Relaxed structures: CaH4O2Br2

In CaH4O2Br2, a fraction x of the Br atoms was replaced by Cl. Every composition used one cell of 9 atoms with 2 of these sites, and the atoms and the lattice relaxed.

CaH4O2Br2 (C2/m), relaxed in WC (Quantum ESPRESSO):
{"group": "C2/m", "cell": {"a": 9.526, "b": 9.069, "c": 4.247, "beta": 113.87}, "sites": [["Br", "4i", 0.2277, 0, 0.7052], ["Ca", "2a", 0, 0, 0], ["H", "8j", 0.0903, 0.3201, 0.1004], ["O", "4g", 0, 0.2528, 0]]}

CaH4O2BrCl (Cm), relaxed in WC (Quantum ESPRESSO):
{"group": "Cm", "cell": {"a": 9.253, "b": 8.925, "c": 4.161, "beta": 113.31}, "sites": [["Br", "2a", 0.2235, 0, 0.6894], ["Ca", "2a", 0.4855, 0.5, 0.9823], ["Cl", "2a", 0.2728, 0.5, 0.2966], ["H", "4b", 0.0959, 0.3228, 0.1104], ["H", "4b", 0.4113, 0.1729, 0.8997], ["O", "4b", 0.002, 0.2566, 0.0057]]}

CaH4O2Cl2 (C2/m), relaxed in PBEsol (GPAW):
{"group": "C2/m", "cell": {"a": 8.934, "b": 8.803, "c": 4.053, "beta": 112.35}, "sites": [["Ca", "2a", 0, 0, 0], ["Cl", "4i", 0.2243, 0, 0.6854], ["H", "8j", 0.0938, 0.3294, 0.1129], ["O", "4g", 0, 0.2609, 0]]}

CaH4O2Cl2 (C2/m), relaxed in WC (Quantum ESPRESSO):
{"group": "C2/m", "cell": {"a": 9.024, "b": 8.815, "c": 4.077, "beta": 113.72}, "sites": [["Ca", "2a", 0, 0, 0], ["Cl", "4i", 0.2234, 0, 0.6973], ["H", "8j", 0.095, 0.3297, 0.1078], ["O", "4g", 0, 0.2605, 0]]}
